Relaxed structures from a DFT study of interstitial F in amorphous InGaZnO4 of low density (4.75 g/cm³)

They can include metastable forms and reference structures, such as a clean host or a free molecule. Learned potentials proposed many of the starting structures, and made any amorphous part.

A periodic cell (FGa24In24O96Zn24, charge -1), relaxed in r2SCAN:
169
Lattice="13.6523 0 0 0 13.6523 0 0 0 13.6523" pbc="T T T"
Zn 7.878 5.08 0.196
In 10.967 9.598 0.188
O 6.181 0.505 0.294
In 12.778 12.838 0.295
O 9.758 5.063 0.644
O 11.461 7.689 0.641
O 12.618 10.762 0.63
O 1.598 6.446 0.67
In 2.061 1.904 0.785
O 8.798 9.558 0.806
O 7.515 6.954 1.09
Zn 9.426 13.469 1.094
O 6.719 3.903 1.18
O 2.187 3.955 1.234
In 5.318 7.671 1.2
Ga 0.525 4.983 1.298
Ga 7.439 10.763 1.301
O 4.186 2.016 1.478
O 3.497 8.723 1.491
O 11.293 13.623 1.544
Zn 4.984 0.156 1.765
Ga 1.987 7.703 1.913
F 13.453 3.187 1.997
O 0.44 8.641 2.044
O 3.729 12.431 2.085
O 8.345 12.06 2.152
O 6.097 9.93 2.277
Ga 13.582 10.425 2.278
O 13.595 12.385 2.424
Ga 9.852 4.957 2.45
O 8.958 0.999 2.601
In 12.296 7.637 2.618
In 3.985 10.429 2.556
O 13.383 5.838 2.748
O 1.749 1.333 2.807
Zn 10.699 1.72 2.782
Zn 8.376 7.196 2.756
Ga 6.512 4.339 2.919
O 1.802 10.727 3.02
In 1.905 12.946 2.979
In 3.382 3.264 3.082
O 10.38 6.659 3.072
O 10.595 3.558 3.235
O 6.182 0.286 3.307
O 5.554 7.464 3.269
O 12.114 9.786 3.307
O 4.776 4.858 3.373
O 8.09 5.253 3.372
Zn 12.019 13.037 3.352
Ga 7.918 13.369 3.373
O 2.443 6.759 3.491
Zn 6.683 9.021 3.871
O 12.138 1.26 4.021
In 0.278 2.404 3.972
Ga 4.185 6.538 4.074
O 6.882 3.15 4.318
O 1.852 3.809 4.275
O 8.384 8.129 4.381
Ga 5.915 1.607 4.495
In 0.836 5.625 4.521
O 4.123 2.017 4.673
O 3.796 10.066 4.712
Ga 2.075 10.707 4.875
Zn 11.214 3.881 5.003
O 12.281 7.494 5.091
Zn 12.512 9.595 5.14
O 2.094 12.58 5.071
O 8.16 12.847 5.113
O 13.118 4.068 5.164
In 10.227 7.108 5.157
O 11.423 12.523 5.177
In 7.93 4.602 5.535
O 6.357 9.461 5.713
O 4.074 7.215 5.789
O 0.767 9.897 5.751
Ga 9.735 12.245 5.838
O 9.947 5.113 5.856
O 0.309 1.22 5.984
Ga 4.601 9.018 6.038
In 11.865 0.723 6.214
O 5.917 0.953 6.232
Zn 7.507 7.843 6.234
Ga 4.218 1.789 6.525
O 0.975 6.306 6.456
Ga 1.525 13.566 6.527
O 11.367 2.683 6.592
O 6.905 6.044 6.635
Zn 13.389 3.189 6.83
O 9.435 10.759 6.815
O 9.403 7.876 6.869
O 9.717 0.124 7.03
In 7.566 0.122 7.105
O 12.156 9.475 7.057
O 8.212 3.326 7.166
In 13.023 7.453 7.16
Zn 7.575 10.239 7.2
O 2.831 0.972 7.353
O 4.989 3.214 7.371
In 2.579 7.326 7.448
Zn 10.057 3.636 7.666
O 3.848 9.048 7.709
In 0.445 10.323 7.811
O 0.877 12.389 7.771
O 6.926 11.962 7.863
Ga 6.681 3.03 8.127
O 6.918 8.63 8.192
O 0.925 8.371 8.275
In 10.875 10.537 8.372
O 12.186 0.668 8.546
O 0.499 3.082 8.516
O 11.586 6.603 8.486
Ga 9.929 7.448 8.516
Zn 4.201 4.384 8.704
O 2.874 5.705 8.667
In 6.764 6.5 8.692
O 7.198 1.406 8.835
Zn 10.292 0.16 8.862
Zn 1.938 1.725 8.954
O 11.111 3.774 9.25
Zn 1.364 4.713 9.231
Zn 5.158 8.99 9.196
O 6.224 4.438 9.316
O 12.746 10.967 9.299
O 8.76 6.329 9.424
O 10.117 8.968 9.528
Zn 12.5 2.42 9.565
O 9.971 11.985 9.58
In 13.325 12.88 9.609
O 3.059 3.115 9.711
In 6.652 11.722 9.833
Ga 11.723 5.368 9.898
O 5.411 7.211 10.089
O 1.186 0.444 10.24
O 13.49 5.29 10.358
O 5.072 10.5 10.399
O 9.929 0.909 10.576
In 7.973 1.321 10.803
Ga 9.332 9.634 11.034
O 7.74 10.435 11.039
O 6.712 13.322 11.128
Zn 6.419 4.166 11.22
Ga 9.029 6.304 11.246
O 13.366 2.616 11.393
Ga 3.157 3.245 11.513
O 10.772 5.803 11.454
In 10.404 12.657 11.535
O 12.452 13.08 11.803
Ga 0.751 1.15 11.874
Ga 0.177 4.357 11.926
Zn 5.518 6.851 11.905
O 2.012 4.613 11.994
O 7.469 5.682 12.016
O 9.076 8.013 12.036
Zn 5.988 10.096 12.022
O 7.325 2.713 12.107
O 10.491 10.574 12.109
O 4.78 3.676 12.205
O 2.483 1.797 12.39
Ga 7.048 12.954 12.9
O 6.207 8.486 13.02
O 8.898 13.19 12.952
Zn 11.325 5.924 13.4
O 13.013 4.899 13.468
Zn 2.998 5.399 13.527
O 4.681 6.256 13.489
Ga 7.986 8.216 13.488
O 6.455 11.338 13.502
O 0.653 0.528 13.623
In 5.77 2.495 13.633

A periodic cell (FGa24In24O96Zn24, charge -1), relaxed in HSE06:
169
Lattice="13.6523 0 0 0 13.6523 0 0 0 13.6523" pbc="T T T"
Zn 7.884 5.084 0.202
In 10.968 9.602 0.164
O 6.155 0.507 0.282
In 12.78 12.841 0.294
O 11.457 7.705 0.63
O 12.595 10.773 0.633
O 9.763 5.064 0.657
O 1.596 6.445 0.671
In 2.066 1.898 0.792
O 8.796 9.563 0.806
O 7.512 6.962 1.083
Zn 9.434 13.463 1.109
O 2.173 3.944 1.229
O 6.722 3.896 1.183
In 5.306 7.673 1.185
Ga 0.525 4.987 1.301
Ga 7.44 10.769 1.306
O 4.18 2.024 1.485
O 3.499 8.733 1.493
O 11.306 13.629 1.536
Zn 4.981 0.161 1.78
Ga 1.986 7.709 1.903
F 13.438 3.205 2.014
O 0.44 8.645 2.011
O 3.724 12.427 2.098
O 8.339 12.063 2.159
O 6.094 9.96 2.29
Ga 13.578 10.421 2.267
O 13.598 12.37 2.424
Ga 9.863 4.96 2.46
O 8.982 0.982 2.629
In 12.299 7.645 2.595
In 3.982 10.431 2.56
Zn 8.384 7.186 2.75
O 1.731 1.312 2.795
Zn 10.717 1.733 2.769
O 13.397 5.862 2.752
Ga 6.523 4.338 2.92
O 1.801 10.722 3.023
In 1.899 12.934 2.976
In 3.396 3.276 3.073
O 10.392 6.663 3.071
O 10.607 3.564 3.238
O 5.545 7.474 3.241
O 6.201 0.31 3.306
O 12.135 9.76 3.31
Zn 12.027 13.045 3.349
O 4.786 4.861 3.366
O 8.099 5.248 3.368
Ga 7.925 13.364 3.389
O 2.448 6.753 3.471
Zn 6.678 9.025 3.872
O 12.156 1.263 4.018
In 0.288 2.397 3.963
Ga 4.188 6.544 4.056
O 1.857 3.802 4.246
O 6.886 3.167 4.33
O 8.377 8.119 4.374
Ga 5.925 1.622 4.498
In 0.851 5.611 4.51
O 4.137 2.038 4.67
O 3.796 10.072 4.71
Ga 2.077 10.711 4.872
Zn 11.239 3.889 5.004
O 12.255 7.5 5.127
Zn 12.539 9.571 5.148
O 2.088 12.581 5.063
O 8.155 12.834 5.125
O 13.146 4.052 5.165
In 10.218 7.111 5.151
O 11.401 12.553 5.187
In 7.938 4.606 5.543
O 6.351 9.454 5.717
O 9.947 5.116 5.828
O 4.068 7.22 5.767
O 0.78 9.912 5.766
Ga 9.727 12.255 5.868
O 0.308 1.203 5.989
Ga 4.596 9.016 6.032
In 11.866 0.726 6.202
O 5.918 0.95 6.224
Zn 7.502 7.839 6.235
O 0.97 6.341 6.417
Ga 4.222 1.784 6.517
Ga 1.53 13.553 6.53
O 11.378 2.673 6.589
O 6.911 6.037 6.64
Zn 13.409 3.151 6.826
O 9.401 7.865 6.865
O 9.445 10.777 6.855
O 9.684 0.135 7.045
In 7.545 0.109 7.113
O 12.174 9.483 7.077
O 8.212 3.348 7.178
In 13.021 7.457 7.166
Zn 7.574 10.244 7.22
O 2.836 0.967 7.343
O 4.991 3.201 7.371
In 2.573 7.316 7.43
Zn 10.065 3.616 7.668
O 3.837 9.027 7.696
In 0.461 10.314 7.822
O 0.9 12.375 7.778
O 6.911 11.966 7.888
Ga 6.68 3.037 8.124
O 6.905 8.621 8.187
O 0.93 8.361 8.265
In 10.904 10.53 8.393
O 12.197 0.657 8.549
O 0.513 3.075 8.522
O 11.586 6.617 8.497
Ga 9.927 7.459 8.514
O 2.86 5.687 8.627
Zn 4.197 4.371 8.703
In 6.768 6.502 8.688
O 7.187 1.41 8.826
Zn 10.305 0.15 8.866
Zn 1.956 1.714 8.963
O 11.123 3.78 9.249
Zn 1.362 4.711 9.247
Zn 5.136 8.973 9.196
O 6.223 4.439 9.312
O 12.782 10.963 9.307
O 8.753 6.349 9.423
O 10.106 8.977 9.527
Zn 12.513 2.423 9.57
O 10.037 11.982 9.594
In 13.335 12.873 9.604
O 3.079 3.098 9.726
In 6.577 11.733 9.841
Ga 11.717 5.376 9.902
O 5.408 7.194 10.076
O 1.18 0.433 10.251
O 13.48 5.28 10.37
O 5.038 10.488 10.408
O 9.895 0.895 10.575
In 7.952 1.314 10.785
Ga 9.305 9.649 11.022
O 7.712 10.444 10.993
O 6.703 13.321 11.13
Zn 6.421 4.154 11.219
Ga 9.017 6.319 11.241
O 13.375 2.608 11.407
O 10.757 5.815 11.447
Ga 3.166 3.229 11.523
In 10.398 12.668 11.544
O 12.434 13.072 11.823
Ga 0.759 1.143 11.883
Ga 0.176 4.348 11.933
Zn 5.526 6.868 11.902
O 2.012 4.598 11.979
O 7.472 5.675 12.014
O 9.043 8.027 12.024
Zn 5.983 10.11 12.03
O 7.316 2.691 12.095
O 10.452 10.578 12.112
O 4.784 3.661 12.217
O 2.482 1.792 12.404
Ga 7.05 12.967 12.903
O 6.203 8.496 13.026
O 8.896 13.19 12.963
Zn 11.322 5.923 13.394
O 13.018 4.9 13.47
Zn 2.984 5.408 13.506
O 4.662 6.278 13.477
Ga 7.981 8.227 13.492
O 6.473 11.346 13.499
O 0.661 0.519 13.626
In 5.777 2.494 13.637
